Relaxed structures from a DFT study of the reaction SiHCl3(g) → SiHCl2* + Cl* (dissociative adsorption; SiHCl2 goes to the As atom and Cl to the Si atom) at the two atoms of one dimer (bare Si and bare As) on otherwise H-covered Si(001)-2×1

They can include metastable forms and reference structures, such as a clean host or a free molecule. Learned potentials proposed many of the starting structures, and made any amorphous part.

A slab (AsCl3H47Si112, net moment 1 μB), relaxed in r2SCAN+rVV10 with the first 64 atoms held:
163
Lattice="15.3748 0 0 0 15.3748 0 0 0 27.5" pbc="T T F"
H 1.922 0.789 6
H 5.766 0.789 6
H 9.609 0.789 6
H 13.453 0.789 6
H 1.922 3.055 6
H 5.766 3.055 6
H 9.609 3.055 6
H 13.453 3.055 6
H 1.922 4.633 6
H 5.766 4.633 6
H 9.609 4.633 6
H 13.453 4.633 6
H 1.922 6.899 6
H 5.766 6.899 6
H 9.609 6.899 6
H 13.453 6.899 6
H 1.922 8.476 6
H 5.766 8.476 6
H 9.609 8.476 6
H 13.453 8.476 6
H 1.922 10.742 6
H 5.766 10.742 6
H 9.609 10.742 6
H 13.453 10.742 6
H 1.922 12.32 6
H 5.766 12.32 6
H 9.609 12.32 6
H 13.453 12.32 6
H 1.922 14.586 6
H 5.766 14.586 6
H 9.609 14.586 6
H 13.453 14.586 6
Si 1.922 1.922 6.968
Si 5.766 1.922 6.968
Si 9.609 1.922 6.968
Si 13.453 1.922 6.968
Si 1.922 5.766 6.968
Si 5.766 5.766 6.968
Si 9.609 5.766 6.968
Si 13.453 5.766 6.968
Si 1.922 9.609 6.968
Si 5.766 9.609 6.968
Si 9.609 9.609 6.968
Si 13.453 9.609 6.968
Si 1.922 13.453 6.968
Si 5.766 13.453 6.968
Si 9.609 13.453 6.968
Si 13.453 13.453 6.968
Si 0 1.922 8.327
Si 3.844 1.922 8.327
Si 7.687 1.922 8.327
Si 11.531 1.922 8.327
Si 0 5.766 8.327
Si 3.844 5.766 8.327
Si 7.687 5.766 8.327
Si 11.531 5.766 8.327
Si 0 9.609 8.327
Si 3.844 9.609 8.327
Si 7.687 9.609 8.327
Si 11.531 9.609 8.327
Si 0 13.453 8.327
Si 3.844 13.453 8.327
Si 7.687 13.453 8.327
Si 11.531 13.453 8.327
Si 3.878 0 9.685
Si 7.657 0 9.686
Si 11.565 0 9.685
Si 15.343 0 9.684
Si 3.876 3.844 9.685
Si 7.653 3.842 9.681
Si 11.567 3.843 9.683
Si 15.339 3.845 9.687
Si 3.875 7.687 9.685
Si 7.65 7.687 9.679
Si 11.563 7.687 9.683
Si 15.343 7.687 9.683
Si 3.876 11.531 9.685
Si 7.654 11.533 9.682
Si 11.567 11.531 9.683
Si 15.339 11.53 9.687
Si 9.609 3.834 10.95
Si 9.602 7.687 10.948
Si 1.923 0 10.959
Si 9.612 -0.001 10.961
Si 1.92 3.844 10.959
Si 1.921 7.688 10.961
Si 1.921 11.531 10.959
Si 9.61 11.54 10.951
Si 5.768 0 11.129
Si 13.454 0 11.126
Si 5.767 3.841 11.125
Si 13.449 3.85 11.135
Si 5.766 7.687 11.125
Si 13.455 7.688 11.124
Si 5.768 11.534 11.125
Si 13.449 11.526 11.135
Si 1.923 1.922 12.275
Si 9.612 1.921 12.276
Si 1.92 5.765 12.276
Si 9.604 5.762 12.252
Si 1.92 9.61 12.276
Si 9.605 9.612 12.253
Si 1.923 13.453 12.275
Si 9.613 13.453 12.277
Si 5.769 1.922 12.532
Si 13.454 1.922 12.528
Si 5.767 5.765 12.524
Si 13.447 5.779 12.539
Si 5.767 9.609 12.523
Si 13.448 9.597 12.539
Si 5.769 13.453 12.531
Si 13.454 13.452 12.53
Si 11.392 5.804 13.749
Si 0.11 1.923 13.769
Si 3.735 1.923 13.769
Si 7.802 1.922 13.772
Si 11.425 1.931 13.768
Si 7.803 5.75 13.756
Si 0.109 5.768 13.777
Si 3.738 5.762 13.765
Si 0.109 9.608 13.777
Si 3.739 9.613 13.764
Si 7.803 9.625 13.756
Si 11.394 9.574 13.751
Si 11.425 13.443 13.772
Si 0.111 13.452 13.769
Si 3.736 13.453 13.769
Si 7.802 13.453 13.771
Si 8.479 7.687 14.888
Si 0.718 0 14.988
Si 3.127 0 14.988
Si 8.411 0 14.99
Si 10.819 0.001 14.989
Si 0.716 3.843 14.993
Si 3.126 3.844 14.991
Si 8.417 3.841 14.992
Si 10.826 3.867 14.982
Si 0.746 7.688 14.984
Si 3.148 7.688 14.98
Si 0.718 11.531 14.993
Si 3.127 11.531 14.989
Si 8.416 11.534 14.99
Si 10.824 11.507 14.986
As 10.898 7.689 15.177
H 0.183 0 16.382
H 3.663 0 16.381
H 7.875 0 16.384
H 11.354 0.003 16.382
H 0.179 3.841 16.387
H 3.663 3.846 16.383
H 7.878 3.853 16.383
H 11.369 3.865 16.373
H 0.258 7.693 16.391
H 3.679 7.688 16.375
H 0.184 11.533 16.388
H 3.665 11.53 16.382
H 7.874 11.521 16.381
H 11.362 11.502 16.379
H 13.361 6.275 16.521
Si 13.253 6.772 17.898
Cl 13.297 8.805 17.935
Cl 11.526 6.11 18.738
Cl 14.825 6.057 18.973

A slab (AsCl3H47Si112, net moment 1 μB), relaxed in r2SCAN+rVV10 with the first 64 atoms held:
163
Lattice="15.3748 0 0 0 15.3748 0 0 0 27.5" pbc="T T F"
H 1.922 0.789 6
H 5.766 0.789 6
H 9.609 0.789 6
H 13.453 0.789 6
H 1.922 3.055 6
H 5.766 3.055 6
H 9.609 3.055 6
H 13.453 3.055 6
H 1.922 4.633 6
H 5.766 4.633 6
H 9.609 4.633 6
H 13.453 4.633 6
H 1.922 6.899 6
H 5.766 6.899 6
H 9.609 6.899 6
H 13.453 6.899 6
H 1.922 8.476 6
H 5.766 8.476 6
H 9.609 8.476 6
H 13.453 8.476 6
H 1.922 10.742 6
H 5.766 10.742 6
H 9.609 10.742 6
H 13.453 10.742 6
H 1.922 12.32 6
H 5.766 12.32 6
H 9.609 12.32 6
H 13.453 12.32 6
H 1.922 14.586 6
H 5.766 14.586 6
H 9.609 14.586 6
H 13.453 14.586 6
Si 1.922 1.922 6.968
Si 5.766 1.922 6.968
Si 9.609 1.922 6.968
Si 13.453 1.922 6.968
Si 1.922 5.766 6.968
Si 5.766 5.766 6.968
Si 9.609 5.766 6.968
Si 13.453 5.766 6.968
Si 1.922 9.609 6.968
Si 5.766 9.609 6.968
Si 9.609 9.609 6.968
Si 13.453 9.609 6.968
Si 1.922 13.453 6.968
Si 5.766 13.453 6.968
Si 9.609 13.453 6.968
Si 13.453 13.453 6.968
Si 0 1.922 8.327
Si 3.844 1.922 8.327
Si 7.687 1.922 8.327
Si 11.531 1.922 8.327
Si 0 5.766 8.327
Si 3.844 5.766 8.327
Si 7.687 5.766 8.327
Si 11.531 5.766 8.327
Si 0 9.609 8.327
Si 3.844 9.609 8.327
Si 7.687 9.609 8.327
Si 11.531 9.609 8.327
Si 0 13.453 8.327
Si 3.844 13.453 8.327
Si 7.687 13.453 8.327
Si 11.531 13.453 8.327
Si 3.878 0 9.685
Si 7.657 0 9.686
Si 11.566 0 9.684
Si 15.343 0 9.684
Si 3.876 3.844 9.685
Si 7.653 3.843 9.683
Si 11.566 3.842 9.681
Si 15.339 3.845 9.686
Si 3.875 7.688 9.685
Si 7.649 7.688 9.68
Si 11.562 7.688 9.684
Si 15.343 7.688 9.683
Si 3.877 11.53 9.686
Si 7.653 11.532 9.684
Si 11.567 11.532 9.681
Si 15.341 11.529 9.687
Si 9.611 3.836 10.95
Si 9.612 11.54 10.949
Si 1.923 -0.001 10.959
Si 9.613 0.003 10.959
Si 1.921 3.843 10.958
Si 1.921 7.688 10.961
Si 9.601 7.689 10.95
Si 1.922 11.528 10.961
Si 5.767 0 11.128
Si 13.454 0 11.126
Si 5.766 3.844 11.129
Si 13.448 3.847 11.13
Si 5.765 7.688 11.127
Si 13.454 7.687 11.122
Si 5.766 11.529 11.131
Si 13.449 11.527 11.131
Si 1.923 1.921 12.274
Si 9.613 1.923 12.276
Si 1.918 5.764 12.275
Si 9.604 5.764 12.254
Si 1.923 9.608 12.28
Si 9.603 9.614 12.256
Si 1.925 13.452 12.275
Si 9.616 13.455 12.272
Si 5.768 1.922 12.532
Si 13.454 1.922 12.528
Si 5.763 5.769 12.529
Si 13.445 5.774 12.532
Si 5.765 9.605 12.535
Si 13.446 9.6 12.533
Si 5.767 13.453 12.53
Si 13.455 13.452 12.527
Si 11.396 5.804 13.749
Si 11.396 9.57 13.749
Si 0.11 1.921 13.767
Si 3.735 1.921 13.769
Si 7.802 1.924 13.771
Si 11.425 1.932 13.77
Si 7.803 5.75 13.758
Si 0.103 5.765 13.768
Si 3.73 5.765 13.77
Si 0.105 9.608 13.77
Si 3.734 9.605 13.781
Si 7.805 9.624 13.765
Si 11.427 13.445 13.769
Si 0.111 13.452 13.768
Si 3.736 13.451 13.771
Si 7.804 13.457 13.762
Si 8.506 7.684 14.879
Si 0.718 -0.001 14.987
Si 3.127 -0.001 14.989
Si 8.411 0 14.986
Si 10.819 0 14.987
Si 0.715 3.843 14.988
Si 3.124 3.842 14.989
Si 8.416 3.842 14.994
Si 10.824 3.87 14.984
Si 0.709 7.685 14.988
Si 3.114 7.681 14.993
Si 0.716 11.53 14.989
Si 3.125 11.53 14.994
Si 8.419 11.543 14.986
Si 10.826 11.507 14.98
As 10.929 7.686 15.19
H 0.182 -0.001 16.381
H 3.661 0 16.382
H 11.352 0 16.382
H 0.179 3.841 16.381
H 3.659 3.844 16.383
H 7.875 3.85 16.385
H 11.365 3.877 16.375
H 0.173 7.684 16.381
H 3.627 7.665 16.393
H 0.179 11.532 16.382
H 3.657 11.534 16.389
H 11.36 11.501 16.375
H 7.882 11.566 16.378
H 7.874 15.369 16.38
Cl 6.064 9.12 17.411
H 8.95 9.344 17.43
Si 7.881 8.809 18.279
Cl 8.164 6.819 18.583
Cl 7.915 9.77 20.069

A slab (AsCl3H47Si112, net moment 1 μB), relaxed in r2SCAN+rVV10 with the first 64 atoms held:
163
Lattice="15.3748 0 0 0 15.3748 0 0 0 27.5" pbc="T T F"
H 1.922 0.789 6
H 5.766 0.789 6
H 9.609 0.789 6
H 13.453 0.789 6
H 1.922 3.055 6
H 5.766 3.055 6
H 9.609 3.055 6
H 13.453 3.055 6
H 1.922 4.633 6
H 5.766 4.633 6
H 9.609 4.633 6
H 13.453 4.633 6
H 1.922 6.899 6
H 5.766 6.899 6
H 9.609 6.899 6
H 13.453 6.899 6
H 1.922 8.476 6
H 5.766 8.476 6
H 9.609 8.476 6
H 13.453 8.476 6
H 1.922 10.742 6
H 5.766 10.742 6
H 9.609 10.742 6
H 13.453 10.742 6
H 1.922 12.32 6
H 5.766 12.32 6
H 9.609 12.32 6
H 13.453 12.32 6
H 1.922 14.586 6
H 5.766 14.586 6
H 9.609 14.586 6
H 13.453 14.586 6
Si 1.922 1.922 6.968
Si 5.766 1.922 6.968
Si 9.609 1.922 6.968
Si 13.453 1.922 6.968
Si 1.922 5.766 6.968
Si 5.766 5.766 6.968
Si 9.609 5.766 6.968
Si 13.453 5.766 6.968
Si 1.922 9.609 6.968
Si 5.766 9.609 6.968
Si 9.609 9.609 6.968
Si 13.453 9.609 6.968
Si 1.922 13.453 6.968
Si 5.766 13.453 6.968
Si 9.609 13.453 6.968
Si 13.453 13.453 6.968
Si 0 1.922 8.327
Si 3.844 1.922 8.327
Si 7.687 1.922 8.327
Si 11.531 1.922 8.327
Si 0 5.766 8.327
Si 3.844 5.766 8.327
Si 7.687 5.766 8.327
Si 11.531 5.766 8.327
Si 0 9.609 8.327
Si 3.844 9.609 8.327
Si 7.687 9.609 8.327
Si 11.531 9.609 8.327
Si 0 13.453 8.327
Si 3.844 13.453 8.327
Si 7.687 13.453 8.327
Si 11.531 13.453 8.327
Si 3.878 0 9.685
Si 7.656 0 9.686
Si 11.565 0 9.684
Si 15.343 0 9.684
Si 3.877 3.844 9.686
Si 7.653 3.843 9.683
Si 11.566 3.843 9.682
Si 15.34 3.845 9.686
Si 3.876 7.687 9.685
Si 7.65 7.687 9.679
Si 11.563 7.687 9.683
Si 15.343 7.687 9.682
Si 3.877 11.53 9.686
Si 7.653 11.532 9.683
Si 11.567 11.532 9.682
Si 15.341 11.53 9.686
Si 9.602 7.686 10.949
Si 9.61 11.54 10.95
Si 1.923 0 10.959
Si 9.612 -0.001 10.96
Si 1.921 3.845 10.959
Si 9.61 3.836 10.951
Si 1.921 7.687 10.96
Si 1.922 11.53 10.96
Si 5.768 0 11.128
Si 13.454 0 11.126
Si 5.767 3.844 11.13
Si 13.45 3.848 11.131
Si 5.766 7.687 11.126
Si 13.455 7.687 11.122
Si 5.767 11.531 11.129
Si 13.45 11.528 11.131
Si 1.923 1.922 12.275
Si 9.612 1.921 12.274
Si 1.92 5.766 12.277
Si 9.605 5.763 12.256
Si 1.92 9.609 12.277
Si 9.603 9.611 12.253
Si 1.924 13.453 12.274
Si 9.613 13.452 12.276
Si 5.768 1.922 12.531
Si 13.455 1.922 12.527
Si 5.766 5.77 12.532
Si 13.448 5.775 12.534
Si 5.766 9.605 12.53
Si 13.45 9.6 12.532
Si 5.769 13.452 12.532
Si 13.454 13.452 12.528
Si 11.398 5.803 13.749
Si 11.398 9.577 13.742
Si 0.11 1.922 13.768
Si 3.735 1.922 13.769
Si 7.801 1.921 13.769
Si 11.425 1.93 13.766
Si 0.107 5.768 13.772
Si 3.733 5.767 13.771
Si 7.806 5.755 13.764
Si 0.108 9.607 13.773
Si 3.734 9.608 13.771
Si 7.806 9.622 13.762
Si 11.426 13.444 13.771
Si 0.111 13.453 13.767
Si 3.736 13.453 13.769
Si 7.802 13.451 13.772
Si 8.5 7.69 14.897
Si 0.718 0 14.987
Si 3.126 0 14.988
Si 8.411 0 14.988
Si 10.819 0.001 14.988
Si 0.716 3.844 14.989
Si 3.125 3.844 14.989
Si 8.417 3.839 14.99
Si 10.825 3.866 14.981
Si 0.718 7.687 14.995
Si 3.126 7.687 14.993
Si 0.717 11.531 14.989
Si 3.126 11.531 14.989
Si 8.418 11.533 14.993
Si 10.826 11.506 14.984
As 10.934 7.695 15.175
H 0.182 -0.001 16.381
H 3.662 0 16.382
H 7.876 0.001 16.382
H 11.354 0.004 16.381
H 0.18 3.842 16.383
H 3.66 3.844 16.383
H 7.879 3.843 16.384
H 11.365 3.86 16.373
H 0.181 7.686 16.388
H 3.666 7.688 16.385
H 0.182 11.533 16.382
H 3.661 11.531 16.382
H 7.878 11.522 16.385
H 11.368 11.498 16.374
H 9.535 5.901 17.314
Si 10.05 6.388 18.6
Cl 12.053 6.076 18.711
Cl 9.645 8.368 18.802
Cl 9.128 5.365 20.094
